Relaxed surfaces of Nb2GeSe4 (P21/c)

Miller indices refer to the conventional cell with roughly a = 6.8 Å, b = 7.7 Å, c = 6.2 Å, beta = 107.8°. A slab's termination, or an adsorbate's site, needn't be the most stable one. Unless it was free, the lattice is the bulk crystal's, which may come from another functional.

A (100) slab (4 Ge, 8 Nb and 16 Se atoms), relaxed in r2SCAN+rVV10:
28
Lattice="6.1575 0 0 0 7.7061 0 0 0 24.7859" pbc="T T F"
Se 2.76 0.859 7.388
Se 5.839 2.994 7.388
Se 2.282 4.716 7.393
Se 5.361 6.843 7.393
Ge 0.981 -0.001 9.103
Nb 4.719 1.233 9.104
Nb 1.64 2.62 9.104
Ge 4.06 3.854 9.103
Nb 0.324 5.085 9.11
Nb 3.403 6.475 9.11
Se 2.759 0.869 10.816
Se 5.838 2.984 10.816
Se 2.284 4.717 10.825
Se 5.362 6.842 10.825
Se 0.668 0.864 13.96
Se 3.747 2.989 13.96
Se 0.193 4.722 13.97
Se 3.271 6.837 13.97
Ge 5.049 0.001 15.683
Nb 2.628 1.231 15.676
Nb 5.706 2.622 15.676
Ge 1.971 3.852 15.683
Nb 4.39 5.086 15.682
Nb 1.312 6.473 15.682
Se 0.669 0.863 17.393
Se 3.748 2.99 17.393
Se 0.191 4.712 17.397
Se 3.27 6.847 17.397
